Relaxed structures from a DFT study of interstitial H near the interface of monoclinic ZrO2(001) on amorphous SiO2

They can include metastable forms and reference structures, such as a clean host or a free molecule. Learned potentials proposed many of the starting structures, and made any amorphous part.

A periodic cell (HO356Si78Zr100, charge +1), relaxed in HSE06:
535
Lattice="11.6852 11.6515 0 -11.4247 11.6515 0 0 0 26.6745" pbc="T T T"
O 0.546 4.127 0.09
O 2.893 8.715 0.121
O -3.536 8.911 0.122
O 8.023 8.908 0.127
O -8.067 11.429 0.108
O 3.486 11.428 0.098
O -0.82 13.504 0.145
O 0.677 15.78 0.091
O 3.027 20.369 0.128
O -0.952 1.851 0.152
O 1.185 6.814 0.236
O 1.318 18.469 0.241
O -5.193 15.841 0.356
O 6.369 15.84 0.36
O 0.596 9.388 0.525
O -8.619 13.959 0.547
O 2.938 13.958 0.545
O 0.73 21.043 0.532
O -1.824 5.356 0.56
O -1.69 17.01 0.562
Zr -5.794 11.496 0.668
Zr 5.755 11.492 0.675
O -3.909 11.934 0.652
O 7.644 11.929 0.672
O -6.087 7.092 0.823
O 5.471 7.091 0.819
Zr 3.549 6.832 1.006
Zr -1.469 9.086 0.998
Zr 3.677 18.486 1.012
Zr -1.334 20.736 1.005
Zr 0.808 2.261 1.27
Zr -3.716 4.523 1.288
Zr 0.938 13.912 1.268
Zr -3.59 16.175 1.28
Zr 9.328 12.449 1.443
Zr -2.226 12.452 1.432
Zr -6.644 14.875 1.425
Zr 4.912 14.876 1.423
Zr 0.14 5.646 1.614
Zr -9.116 10.192 1.58
Zr 2.43 10.194 1.57
Zr 0.27 17.296 1.617
Zr -4.687 8.063 1.691
Zr 6.873 8.054 1.691
O 3.673 4.936 1.806
O -10.211 11.98 1.819
O 1.34 11.979 1.813
O 3.805 16.587 1.806
O -5.645 9.822 1.91
O 5.914 9.812 1.906
O -3.038 14.367 1.851
O 8.518 14.363 1.866
O -0.819 7.425 2.051
O -0.686 19.079 2.057
O -1.356 10.797 2.434
O 10.2 10.794 2.446
O -5.919 13.133 2.397
O 5.639 13.136 2.399
O -3.758 6.228 2.494
O -3.624 17.877 2.495
O 0.913 3.829 2.581
O -8.247 8.457 2.613
O 3.307 8.456 2.603
O 1.045 15.478 2.582
O -2.858 8.74 2.746
O -0.628 1.766 2.788
O 1.734 6.329 2.837
O 8.699 8.74 2.759
O -7.662 11.057 2.825
O 3.9 11.059 2.798
O -0.501 13.417 2.782
O 1.866 17.983 2.841
O -5.058 15.702 2.873
O 6.499 15.703 2.88
O -1.146 5.17 3.262
O 1.258 9.829 3.295
O -3.228 12.224 3.315
O 8.333 12.22 3.338
O -7.867 14.532 3.267
O 3.688 14.533 3.264
O -1.007 16.827 3.267
O 1.386 21.48 3.301
O -5.618 7.659 3.53
O 5.935 7.655 3.526
Zr 2.656 4.663 3.74
Zr -1.98 7.042 3.746
Zr -11.194 11.663 3.69
Zr 0.349 11.662 3.693
Zr -4.215 13.973 3.733
Zr 7.339 13.972 3.738
Zr 2.787 16.315 3.738
Zr -6.672 9.441 3.784
Zr 4.873 9.428 3.763
Zr -1.843 18.691 3.753
Zr 4.126 12.723 4.037
Zr -2.815 10.403 4.118
Zr 8.743 10.395 4.131
Zr -7.417 12.727 4.051
Zr -0.608 3.404 4.185
Zr -5.184 5.756 4.201
Zr 1.784 8.014 4.156
Zr -0.476 15.047 4.189
Zr -5.05 17.402 4.202
Zr 1.919 19.669 4.163
O 2.085 12.448 4.445
O 4.371 5.431 4.522
O -4.836 10.121 4.497
O 6.718 10.117 4.489
O -9.469 12.454 4.452
O -2.487 14.717 4.55
O 4.502 17.083 4.523
O -2.615 3.056 4.565
O -0.231 7.612 4.61
O -0.098 19.273 4.621
O 1.301 3.673 5.143
O -0.937 10.656 5.075
O 10.625 10.665 5.093
O -5.53 12.997 5.068
O 6.019 12.979 5.067
O 1.441 15.326 5.142
O -3.283 5.985 5.155
O -7.898 8.334 5.2
O 3.658 8.325 5.191
O -3.151 17.649 5.157
O -0.303 1.478 5.387
O -2.511 8.449 5.413
O -7.124 10.81 5.392
O 4.413 10.801 5.364
O -0.168 13.131 5.383
O 6.807 15.445 5.441
O -4.747 15.462 5.435
O -2.372 20.109 5.429
O 2.099 6.118 5.451
O 2.234 17.775 5.452
O 1.368 9.055 5.947
O -7.806 13.728 5.942
O 3.751 13.718 5.939
O -0.979 4.431 5.999
O -3.207 11.414 5.955
O 8.348 11.402 5.993
O -0.842 16.086 5.994
O 1.497 20.72 5.958
O -5.551 6.66 6.093
O 6.005 6.665 6.093
Zr 1.618 1.755 6.329
Zr -5.213 11.055 6.335
Zr 6.299 11.057 6.292
Zr 1.737 13.395 6.329
Zr -2.999 4.094 6.392
Zr 3.963 6.408 6.419
Zr -0.612 8.684 6.389
Zr -2.871 15.738 6.393
Zr 4.097 18.061 6.424
Zr -0.474 20.335 6.403
Zr -1.446 12.073 6.739
Zr 10.134 12.084 6.707
Zr -6.065 14.431 6.749
Zr 5.474 14.424 6.741
Zr 0.779 5.106 6.825
Zr -3.792 7.415 6.824
Zr -8.422 9.739 6.783
Zr 3.124 9.73 6.775
Zr 0.922 16.745 6.811
Zr -3.665 19.061 6.825
O -4.771 9.208 7.145
O 6.796 9.221 7.143
O -9.405 11.543 7.085
O 2.166 11.536 7.077
O 4.412 4.578 7.187
O -2.366 13.914 7.183
O 9.173 13.901 7.214
O 4.538 16.221 7.182
O -0.136 6.911 7.284
O 0.009 18.555 7.282
O -0.599 10.373 7.675
O -5.182 12.723 7.694
O 6.4 12.71 7.7
O -0.528 22.038 7.726
O 1.644 3.385 7.758
O -2.928 5.722 7.815
O -7.535 8.039 7.808
O 4.033 8.036 7.804
O 1.794 15.037 7.755
O -2.795 17.358 7.812
O 0.079 1.284 8.007
O -6.722 10.608 7.977
O 4.837 10.609 7.958
O 0.25 12.941 7.998
O -4.332 15.303 8.042
O 2.481 5.959 8.081
O -2.109 8.257 8.082
O 7.212 15.336 8.052
O 2.617 17.608 8.088
O -1.963 19.869 8.092
H 8.025 11.289 8.328
O 2.017 9.376 8.538
O 2.139 21.033 8.55
O -2.542 11.74 8.553
O 8.872 11.673 8.58
O -7.119 14.113 8.578
O 4.454 14.109 8.581
O -0.328 4.742 8.667
O -4.843 7.115 8.727
O 6.727 7.108 8.735
O -0.186 16.378 8.651
Zr -10.446 11.216 8.933
Zr 1.105 11.205 8.924
Zr 3.354 4.249 9.023
Zr -5.837 8.901 8.989
Zr 5.723 8.889 8.977
Zr -3.44 13.548 8.95
Zr 8.061 13.674 8.982
Zr 3.485 15.899 9.026
Zr -1.234 6.575 9.125
Zr -1.084 18.173 9.11
Zr -6.685 12.27 9.319
Zr 4.864 12.261 9.322
Zr 0.154 2.926 9.421
Zr -2.102 9.929 9.388
Zr 0.298 14.561 9.421
Zr -4.403 5.306 9.498
Zr 2.516 7.625 9.49
Zr 9.532 9.748 9.514
Zr -4.261 16.908 9.477
Zr 2.647 19.274 9.491
O 7.484 9.648 9.743
O -8.699 11.925 9.698
O 2.864 11.907 9.703
O -4.095 9.615 9.777
O -1.863 2.425 9.933
O -1.702 14.096 9.933
O -6.274 16.591 9.911
O 5.272 16.599 9.914
O 0.542 7.162 9.966
O 0.667 18.807 9.982
O -0.222 10.229 10.233
O 2.017 3.216 10.349
O -4.795 12.518 10.293
O 6.776 12.539 10.291
O -0.041 21.865 10.275
O -7.11 7.816 10.431
O 4.45 7.818 10.427
O 2.162 14.859 10.352
O -2.533 5.427 10.453
O -2.399 17.089 10.454
O 0.472 0.996 10.618
O -6.358 10.314 10.565
O 5.216 10.311 10.553
O 0.613 12.644 10.606
O -4.011 14.976 10.579
O 7.519 15.005 10.593
O 2.872 5.639 10.678
O 2.995 17.293 10.689
O -1.768 7.969 10.79
O -1.633 19.659 10.769
O 2.131 8.916 11.143
O -7.075 13.291 11.105
O 4.486 13.277 11.11
O -2.516 11.049 11.181
O 9.069 11.011 11.2
O 2.266 20.545 11.162
O -0.23 3.898 11.299
O -0.086 15.563 11.294
O -4.804 6.2 11.574
Zr -9.082 12.868 11.582
Zr 2.47 12.858 11.587
Zr -2.134 15.302 11.646
O -4.671 17.828 11.594
Zr -2.268 3.668 11.656
Zr 4.749 5.966 11.682
Zr -4.43 10.55 11.659
Zr 7.135 10.55 11.656
Zr 4.876 17.624 11.686
Zr 0.118 8.319 11.761
Zr -5.249 13.878 11.831
Zr 6.299 13.87 11.849
Zr 0.285 19.963 11.791
Zr -7.665 9.536 11.943
Zr 3.886 9.535 11.928
Zr -0.721 11.629 11.886
Zr 10.85 11.626 11.92
Zr 1.568 4.631 12.075
Zr 1.701 16.273 12.082
O -3.959 8.844 12.431
O 7.594 8.827 12.396
O -8.515 11.219 12.351
O 3.056 11.221 12.364
Zr -3.075 7.113 12.469
O -6.39 15.531 12.543
O 5.169 15.526 12.549
Zr -2.965 18.734 12.486
O 1.475 6.933 12.608
O -0.474 9.913 12.733
O 1.612 18.582 12.651
O -0.333 21.548 12.756
O 2.57 2.917 12.901
O -4.178 12.343 12.927
O 7.388 12.337 12.927
O -1.734 13.304 12.879
O 9.831 13.293 12.893
O 2.704 14.56 12.904
O -7.525 7.767 13.049
O 4.017 7.775 13.04
O -6.063 10.614 13.135
O 5.506 10.614 13.126
O -3.754 14.742 13.087
O 7.812 14.736 13.09
O -2.127 4.979 13.156
O -0.987 7.116 13.243
O -10.725 12.266 13.24
O 0.823 12.267 13.213
O -2.001 16.615 13.158
O -0.864 18.746 13.225
O 3.303 5.45 13.314
O 3.444 17.094 13.328
Si 2.729 6.942 13.624
O -6.628 13.26 13.642
O 4.935 13.258 13.646
Si -7.395 14.77 13.593
Si 4.161 14.769 13.598
Si 2.88 18.586 13.65
O 0.468 4.828 13.675
Si -3.136 13.371 13.702
Si 8.427 13.365 13.708
O 0.6 16.464 13.681
Si -0.882 5.627 13.992
Si -0.753 17.26 13.988
O 1.592 9.878 14.306
Si -6.371 11.718 14.28
Si 5.187 11.708 14.277
O 1.739 21.531 14.326
O -3.393 7.014 14.447
Si 0.825 11.34 14.528
O -3.279 18.659 14.451
Si -10.719 11.338 14.553
O 2.305 7.463 15.099
O -0.68 11.07 15.114
O 10.883 11.061 15.129
O -7.629 11.18 15.095
O 3.931 11.162 15.087
O -7.478 15.213 15.098
O 4.073 15.202 15.104
O 2.465 19.117 15.123
O -3.221 13.348 15.324
O 8.333 13.343 15.33
O -5.28 11.911 15.438
O 6.276 11.904 15.438
O -1.039 5.409 15.589
Si 1.638 8.861 15.584
O -0.912 17.061 15.587
Si 1.789 20.513 15.604
O 9.1 9.135 15.66
O -2.472 9.155 15.669
O -9.919 12.004 15.811
O 1.637 12.005 15.78
Si -3.218 7.716 15.878
Si -3.089 19.36 15.884
O 0.106 8.732 16.063
Si -1.089 9.843 16.105
O 0.255 20.378 16.074
Si -0.949 21.48 16.112
Si 2.929 11.192 16.337
Si -4.526 13.044 16.293
Si 7.026 13.038 16.296
Si -8.616 11.199 16.357
O -4.668 7.915 16.537
O 6.888 7.922 16.541
O -5.421 14.393 16.514
O 6.129 14.386 16.518
Si -6.813 15.245 16.557
Si 4.737 15.238 16.564
O -9.014 9.657 16.715
O 2.525 9.652 16.696
O 4.762 5.162 16.891
O 4.887 16.807 16.896
Si -1.179 5.866 17.134
O -2.405 6.91 17.051
Si -1.05 17.508 17.134
O -2.282 18.547 17.054
O -7.914 14.599 17.535
O 3.635 14.593 17.54
O 0.194 6.573 17.612
O -1.21 10.427 17.587
O 10.336 10.402 17.596
O 3.559 11.947 17.602
O -7.982 11.954 17.618
O 0.32 18.218 17.613
O -6.901 7.732 17.716
O 4.654 7.734 17.719
O -4.203 12.408 17.74
O 7.35 12.405 17.745
Si -5.404 8.363 17.886
Si 6.152 8.364 17.892
Si 4.234 6.192 18.031
O -5.188 9.954 17.985
O 6.37 9.955 17.993
Si 4.362 17.842 18.032
O -1.419 4.7 18.274
O 2.654 6.086 18.264
O -1.288 16.342 18.275
O 2.781 17.739 18.265
Si -8.335 13.325 18.416
Si 3.211 13.312 18.41
O 1.519 1.669 18.752
Si -4.474 11.17 18.781
Si 7.083 11.171 18.79
O 1.641 13.308 18.75
Si 1.202 6.434 18.86
Si 1.329 18.085 18.862
Si -1.416 10.711 19.15
Si 10.141 10.71 19.156
O -4.856 7.743 19.293
O 6.702 7.74 19.295
O 5.016 5.713 19.357
O -3.02 10.806 19.419
O 8.538 10.812 19.428
O 5.143 17.367 19.359
O -0.631 12.068 19.523
O 10.933 12.068 19.506
O 1.268 7.807 19.689
O -7.417 13.385 19.725
O 4.131 13.365 19.718
O 1.39 19.459 19.689
Si -0.746 4.409 19.754
O 0.632 5.263 19.818
Si -0.615 16.057 19.757
O 0.761 16.913 19.821
Si 0.396 1.475 19.907
O -5.543 11.511 19.942
Si 0.523 13.122 19.913
O -0.381 2.872 20.048
O -0.732 9.522 20.019
O 6.016 11.507 19.953
O -0.602 21.18 20.035
O -0.248 14.523 20.054
Si -5.37 6.478 20.155
Si 6.186 6.474 20.156
O -4.134 5.487 20.399
O -4.002 17.135 20.401
O -9.725 10.201 20.52
O 1.826 10.204 20.518
Si 0.709 9.018 20.57
Si 0.841 20.67 20.577
Si 4.97 12.449 20.738
Si -6.582 12.454 20.736
O -1.719 4.841 20.976
O -1.589 16.492 20.978
O -10.238 12.636 21.256
O 1.32 12.637 21.26
Si -3.181 5.017 21.612
O -6.037 6.872 21.587
O 5.519 6.868 21.588
Si -9.335 11.323 21.636
Si 2.219 11.321 21.638
O -7.732 11.646 21.585
O 3.823 11.641 21.591
O -5.603 13.409 21.582
O 5.942 13.415 21.579
Si -3.049 16.667 21.616
O 0.547 8.581 22.127
O -6.155 15.903 22.098
O 5.397 15.908 22.097
O 0.684 20.232 22.134
O -3.647 15.253 22.207
O 7.905 15.254 22.202
Si -5.154 14.68 22.446
Si 6.397 14.683 22.443
Si 5.093 5.754 22.682
Si 5.221 17.41 22.682
O -3.193 6.192 22.755
O -3.062 17.843 22.758
O -9.798 10.695 23.082
O 1.754 10.691 23.082
O 3.6 5.875 23.23
O 3.731 17.529 23.234
Si 0.776 9.427 23.485
Si 0.911 21.082 23.489
O -5.482 5.911 23.958
O -5.346 14.148 23.974
O 6.21 14.152 23.971
O -5.351 17.561 23.959
Si -4.068 6.652 24.056
O -0.644 9.927 24.051
Si -3.938 18.302 24.059
O -0.509 21.58 24.057
O -4.313 8.227 24.312
O 7.241 8.225 24.318
O -1.194 12.365 24.438
O 10.359 12.364 24.445
O -0.212 3.007 24.52
O 1.734 4.704 24.456
O -0.082 14.663 24.516
O 1.869 16.355 24.46
O -3.155 10.484 24.566
O 8.403 10.48 24.572
Si 3.246 5.198 24.664
O 1.358 8.491 24.67
O -7.871 13.111 24.68
O 3.687 13.117 24.676
Si 3.379 16.853 24.669
O 1.495 20.148 24.676
O -0.735 5.535 24.853
Si -1.635 10.866 24.888
Si 9.922 10.864 24.895
O -0.601 17.191 24.854
Si -6.59 14.105 24.982
Si 4.968 14.108 24.982
O -7.248 15.57 25.038
O 4.313 15.574 25.044
Si 0.35 4.388 25.155
Si 0.483 16.041 25.155
Si -0.355 1.63 25.306
Si -4.166 9.478 25.349
Si -0.223 13.284 25.299
O -3.307 6.077 25.37
Si 7.391 9.476 25.355
O -3.174 17.728 25.374
O 3.463 6.232 25.833
O -5.497 10.276 25.773
O 6.061 10.278 25.778
O -10.277 12.742 25.761
O 1.28 12.745 25.753
O 3.594 17.887 25.838
Si -1.772 6.255 25.857
Si -1.638 17.908 25.86
O -1.327 7.766 26.101
Si -8.641 12.761 26.066
Si 2.915 12.763 26.061
O -1.193 19.42 26.105
Si 1.395 8.295 26.269
Si 1.529 19.95 26.275
O -6.162 13.507 26.445
O 5.396 13.507 26.445
O -1.501 10.852 26.509
O 10.055 10.851 26.517
